Relaxed surfaces of TmNb3MoS8 (Cmcm)

Miller indices refer to the conventional cell with roughly a = 6.7 Å, b = 11.5 Å, c = 13.6 Å. A slab's termination, or an adsorbate's site, needn't be the most stable one. Unless it was free, the lattice is the bulk crystal's, which may come from another functional.

A (001) slab (4 Mo, 12 Nb, 32 S and 4 Tm atoms), relaxed in r2SCAN:
52
Lattice="6.6357 0 0 0.0038 11.4911 0 0 0 28.8607" pbc="T T F"
Tm 0.013 0.027 7.986
S 4.94 10.501 9.444
S 3.339 1.939 9.451
S 6.612 1.997 9.483
S 1.662 4.791 9.462
S 4.969 4.767 9.486
S 0.029 7.655 9.462
S 3.295 7.652 9.492
S 1.703 10.475 9.482
Nb 3.318 0.067 11.046
Nb 1.711 2.871 11.034
Mo 4.931 2.864 11.035
Nb 3.32 5.743 11.016
Nb 6.629 5.765 11.026
Mo 1.637 8.591 11.04
Nb 5.006 8.572 11.034
Nb 6.634 0.005 11.056
S 3.342 1.936 12.621
S 6.618 1.96 12.585
S 1.641 4.778 12.619
S 4.99 4.753 12.593
S 0.025 7.659 12.604
S 3.297 7.68 12.597
S 1.683 10.499 12.59
S 4.959 10.517 12.616
Tm 6.635 0.013 14.435
Tm 3.32 5.733 14.426
S 1.678 0.968 16.241
S 6.614 3.81 16.24
S 5 6.72 16.244
S 4.966 0.993 16.268
S 3.338 3.786 16.275
S 1.64 6.738 16.271
S 0.027 9.556 16.263
S 3.298 9.577 16.257
Nb 0 0.003 17.845
Nb 1.608 2.875 17.827
Mo 5.024 2.882 17.826
Nb 0.001 5.679 17.815
Nb 3.321 5.74 17.805
Mo 1.687 8.646 17.821
Nb 4.953 8.665 17.827
Nb 3.33 11.472 17.835
S 1.658 0.955 19.398
S 4.987 0.978 19.374
S 3.344 3.748 19.378
S 6.617 3.807 19.41
S 5.019 6.735 19.417
S 1.62 6.761 19.379
S 0.028 9.585 19.369
S 3.295 9.581 19.399
Tm 3.307 5.718 20.875

A (001) slab (2 Mo, 6 Nb, 16 S and 2 Tm atoms), relaxed in r2SCAN with the first 13 atoms held:
26
Lattice="6.6338 0 0 3.3169 5.7472 0 0 0 27.052" pbc="T T F"
Nb 6.634 0.002 11.04
Nb 5.027 2.897 11.04
Nb 8.241 2.897 11.04
Mo 6.634 5.701 11.04
S 1.696 0.956 12.592
S 4.938 0.956 12.592
S 3.317 3.809 12.618
S 6.634 3.86 12.622
Tm 0 0 14.43
S 3.317 1.888 16.239
S 6.634 1.939 16.243
S 5.013 4.791 16.269
S 8.255 4.791 16.269
Tm 6.634 0.023 7.789
S 3.317 3.812 9.446
S 6.634 3.858 9.448
S 1.7 0.958 9.464
S 4.934 0.958 9.464
Mo 3.317 0.028 17.8
Nb 6.634 0.01 17.843
Nb 1.676 2.845 17.825
Nb 4.958 2.845 17.825
S 5.001 4.796 19.34
S 8.267 4.796 19.34
S 3.317 1.881 19.36
S 6.634 1.918 19.363

A (001) slab with O added as an adsorbate (4 Mo, 12 Nb, 1 O, 32 S and 4 Tm atoms), relaxed in RPBE with the first 43 atoms held:
53
Lattice="6.6921 0 0 0.0084 11.5862 0 0 0 29.1175" pbc="T T F"
Tm 0.015 0.028 6.756
S 3.373 1.963 8.258
S 6.674 2.013 8.291
S 1.684 4.832 8.271
S 5.017 4.809 8.297
S 0.036 7.715 8.27
S 3.33 7.711 8.301
S 1.723 10.565 8.29
S 4.994 10.59 8.254
Nb 1.73 2.898 9.85
Nb 3.352 5.789 9.838
Nb 6.695 5.807 9.845
Nb 5.057 8.646 9.848
Nb 0.002 0.006 9.868
Nb 3.353 0.072 9.855
Mo 4.98 2.889 9.852
Mo 1.657 8.661 9.855
S 3.376 1.953 11.438
S 6.679 1.969 11.41
S 1.667 4.818 11.45
S 5.034 4.795 11.423
S 0.033 7.724 11.421
S 3.333 7.741 11.423
S 1.703 10.592 11.412
S 5.014 10.61 11.439
Tm 0 0.009 13.31
Tm 3.351 5.784 13.308
S 1.683 0.975 15.168
S 5.009 0.998 15.195
S 3.363 3.824 15.207
S 6.666 3.84 15.179
S 1.656 6.787 15.205
S 5.037 6.769 15.178
S 0.026 9.639 15.194
S 3.326 9.655 15.196
Nb 3.348 5.787 16.75
Nb 6.69 0.004 16.779
Nb 1.62 2.895 16.768
Mo 5.063 2.904 16.766
Nb 6.69 5.721 16.762
Mo 1.702 8.718 16.762
Nb 4.993 8.733 16.77
Nb 3.356 11.573 16.772
S 1.671 0.963 18.322
S 5.024 0.991 18.311
S 3.372 3.82 18.314
S 6.668 3.833 18.346
S 1.669 6.787 18.307
S 5.028 6.763 18.323
S 0.028 9.65 18.31
S 3.322 9.656 18.338
Tm 3.564 5.637 20.388
O 4.972 5.37 21.525

A (001) slab with O added as an adsorbate (4 Mo, 12 Nb, 1 O, 32 S and 4 Tm atoms, net moment 0.2 μB), relaxed in RPBE with the first 43 atoms held:
53
Lattice="6.6921 0 0 0.0084 11.5862 0 0 0 29.1175" pbc="T T F"
Tm 0.015 0.028 6.756
S 3.373 1.963 8.258
S 6.674 2.013 8.291
S 1.684 4.832 8.271
S 5.017 4.809 8.297
S 0.036 7.715 8.27
S 3.33 7.711 8.301
S 1.723 10.565 8.29
S 4.994 10.59 8.254
Nb 1.73 2.898 9.85
Nb 3.352 5.789 9.838
Nb 6.695 5.807 9.845
Nb 5.057 8.646 9.848
Nb 0.002 0.006 9.868
Nb 3.353 0.072 9.855
Mo 4.98 2.889 9.852
Mo 1.657 8.661 9.855
S 3.376 1.953 11.438
S 6.679 1.969 11.41
S 1.667 4.818 11.45
S 5.034 4.795 11.423
S 0.033 7.724 11.421
S 3.333 7.741 11.423
S 1.703 10.592 11.412
S 5.014 10.61 11.439
Tm 0 0.009 13.31
Tm 3.351 5.784 13.308
S 1.683 0.975 15.168
S 5.009 0.998 15.195
S 3.363 3.824 15.207
S 6.666 3.84 15.179
S 1.656 6.787 15.205
S 5.037 6.769 15.178
S 0.026 9.639 15.194
S 3.326 9.655 15.196
Nb 3.348 5.787 16.75
Nb 6.69 0.004 16.779
Nb 1.62 2.895 16.768
Mo 5.063 2.904 16.766
Nb 6.69 5.721 16.762
Mo 1.702 8.718 16.762
Nb 4.993 8.733 16.77
Nb 3.356 11.573 16.772
S 1.671 0.961 18.323
S 5.02 0.988 18.313
S 3.347 3.823 18.309
S 1.673 6.777 18.294
S 5.023 6.781 18.324
S 0.03 9.65 18.31
S 3.321 9.656 18.333
S 6.684 3.818 18.366
Tm 4.979 4.871 20.288
O 4.948 5.006 22.107

A (001) slab (4 Mo, 12 Nb, 32 S and 4 Tm atoms), relaxed in RPBE with the first 43 atoms held:
52
Lattice="6.6921 0 0 0.0084 11.5862 0 0 0 29.1175" pbc="T T F"
Tm 0.015 0.028 6.756
S 3.373 1.963 8.258
S 6.674 2.013 8.291
S 1.684 4.832 8.271
S 5.017 4.809 8.297
S 0.036 7.715 8.27
S 3.33 7.711 8.301
S 1.723 10.565 8.29
S 4.994 10.59 8.254
Nb 1.73 2.898 9.85
Nb 3.352 5.789 9.838
Nb 6.695 5.807 9.845
Nb 5.057 8.646 9.848
Nb 0.002 0.006 9.868
Nb 3.353 0.072 9.855
Mo 4.98 2.889 9.852
Mo 1.657 8.661 9.855
S 3.376 1.953 11.438
S 6.679 1.969 11.41
S 1.667 4.818 11.45
S 5.034 4.795 11.423
S 0.033 7.724 11.421
S 3.333 7.741 11.423
S 1.703 10.592 11.412
S 5.014 10.61 11.439
Tm 0 0.009 13.31
Tm 3.351 5.784 13.308
S 1.683 0.975 15.168
S 5.009 0.998 15.195
S 3.363 3.824 15.207
S 6.666 3.84 15.179
S 1.656 6.787 15.205
S 5.037 6.769 15.178
S 0.026 9.639 15.194
S 3.326 9.655 15.196
Nb 3.348 5.787 16.75
Nb 6.69 0.004 16.779
Nb 1.62 2.895 16.768
Mo 5.063 2.904 16.766
Nb 6.69 5.721 16.762
Mo 1.702 8.718 16.762
Nb 4.993 8.733 16.77
Nb 3.356 11.573 16.772
S 1.666 0.961 18.346
S 5.026 0.984 18.32
S 3.369 3.779 18.325
S 1.636 6.814 18.328
S 0.029 9.667 18.317
S 3.322 9.665 18.347
S 6.67 3.83 18.359
S 5.057 6.789 18.365
Tm 3.335 5.761 19.86

A (001) slab with CO added as an adsorbate (1 C, 4 Mo, 12 Nb, 1 O, 32 S and 4 Tm atoms), relaxed in RPBE with the first 43 atoms held:
54
Lattice="6.6921 0 0 0.0084 11.5862 0 0 0 29.1175" pbc="T T F"
Tm 0.015 0.028 6.756
S 3.373 1.963 8.258
S 6.674 2.013 8.291
S 1.684 4.832 8.271
S 5.017 4.809 8.297
S 0.036 7.715 8.27
S 3.33 7.711 8.301
S 1.723 10.565 8.29
S 4.994 10.59 8.254
Nb 1.73 2.898 9.85
Nb 3.352 5.789 9.838
Nb 6.695 5.807 9.845
Nb 5.057 8.646 9.848
Nb 0.002 0.006 9.868
Nb 3.353 0.072 9.855
Mo 4.98 2.889 9.852
Mo 1.657 8.661 9.855
S 3.376 1.953 11.438
S 6.679 1.969 11.41
S 1.667 4.818 11.45
S 5.034 4.795 11.423
S 0.033 7.724 11.421
S 3.333 7.741 11.423
S 1.703 10.592 11.412
S 5.014 10.61 11.439
Tm 0 0.009 13.31
Tm 3.351 5.784 13.308
S 1.683 0.975 15.168
S 5.009 0.998 15.195
S 3.363 3.824 15.207
S 6.666 3.84 15.179
S 1.656 6.787 15.205
S 5.037 6.769 15.178
S 0.026 9.639 15.194
S 3.326 9.655 15.196
Nb 3.348 5.787 16.75
Nb 6.69 0.004 16.779
Nb 1.62 2.895 16.768
Mo 5.063 2.904 16.766
Nb 6.69 5.721 16.762
Mo 1.702 8.718 16.762
Nb 4.993 8.733 16.77
Nb 3.356 11.573 16.772
S 1.667 0.96 18.342
S 5.027 0.987 18.319
S 3.368 3.793 18.33
S 1.643 6.804 18.331
S 0.028 9.661 18.316
S 3.323 9.665 18.347
S 6.669 3.828 18.36
S 5.047 6.778 18.366
Tm 3.331 5.765 19.942
C 3.177 5.826 22.43
O 3.116 5.86 23.584
